Relaxed surfaces of Fe2RhBO6 (P212121)

Miller indices refer to the conventional cell with roughly a = 10.1 Å, b = 8.6 Å, c = 4.5 Å. A slab's termination, or an adsorbate's site, needn't be the most stable one. Unless it was free, the lattice is the bulk crystal's, which may come from another functional.

A (101) slab (8 B, 16 Fe, 48 O and 8 Rh atoms), relaxed in r2SCAN+U with the first 23 atoms held:
80
Lattice="8.5789 0 0 0 11.025 0 0 0 23.0095" pbc="T T F"
O 2.171 4.708 6.205
Fe 2.19 6.514 6.234
O 6.549 5.129 6.423
O 3.383 10.637 6.437
O 1 10.869 6.419
O 0.543 7.052 6.843
O 3.799 6.982 6.946
B 2.14 10.328 6.889
Fe 6.431 3.213 6.998
O 7.965 2.242 7.234
O 4.982 2.132 7.363
B 2.102 4.13 7.462
Rh 8.07 0.157 7.63
O 2.154 2.698 7.587
Fe 8.013 5.684 7.642
Fe 4.65 0.222 7.658
Rh 5.037 5.539 7.769
O 2.126 9.375 7.986
O 7.634 9.34 8.064
O 5.218 9.377 8.17
O 0.92 4.571 8.316
O 3.336 4.593 8.457
O 6.432 4.331 8.648
Fe 3.814 8.154 8.522
Rh 0.564 8.153 8.581
Fe 0.527 2.537 8.756
Rh 3.647 2.629 8.879
B 6.425 9.634 8.93
O 6.437 0.149 8.951
O 3.571 0.649 9.12
O 0.676 0.669 9.078
O 7.728 6.801 9.113
O 4.858 6.719 9.333
O 2.123 7.141 9.504
B 6.433 3.751 9.942
Fe 2.132 10.752 9.876
O 7.61 2.888 10.13
Fe 2.121 5.133 10.067
O 5.239 2.847 10.195
O 6.424 8.987 10.248
O 2.142 2.933 10.279
O 0.951 9.072 10.344
O 3.323 9.026 10.401
Fe 6.408 6.784 10.466
Fe 6.423 1.164 10.649
B 2.146 8.165 10.593
O 6.411 4.778 11.028
O 0.566 5.199 11.192
O 7.858 0.241 11.411
O 3.435 5.121 11.427
O 4.968 0.224 11.451
O 2.15 0.746 11.577
B 2.139 2.287 11.596
Rh 7.933 9.285 11.652
Fe 4.816 9.38 11.771
O 2.143 7.584 11.887
Rh 4.852 3.77 11.958
Fe 8.103 3.765 12.006
O 7.629 7.317 12.072
O 5.21 7.337 12.203
O 0.931 2.547 12.346
O 3.345 2.578 12.471
O 6.421 2.561 12.558
Rh 0.747 6.375 12.764
Fe 0.37 0.674 12.864
Rh 3.782 0.738 12.895
Fe 3.721 6.24 12.901
O 6.438 9.211 12.944
B 6.386 7.782 13.067
O 0.689 9.786 13.165
O 3.672 9.674 13.294
Fe 2.138 8.708 13.534
B 6.438 1.593 13.643
O 8.087 4.933 13.582
O 4.823 4.87 13.701
O 5.3 1.042 14.104
O 7.684 1.287 14.09
O 2.249 6.793 14.115
Fe 6.479 5.396 14.298
O 6.451 7.203 14.322
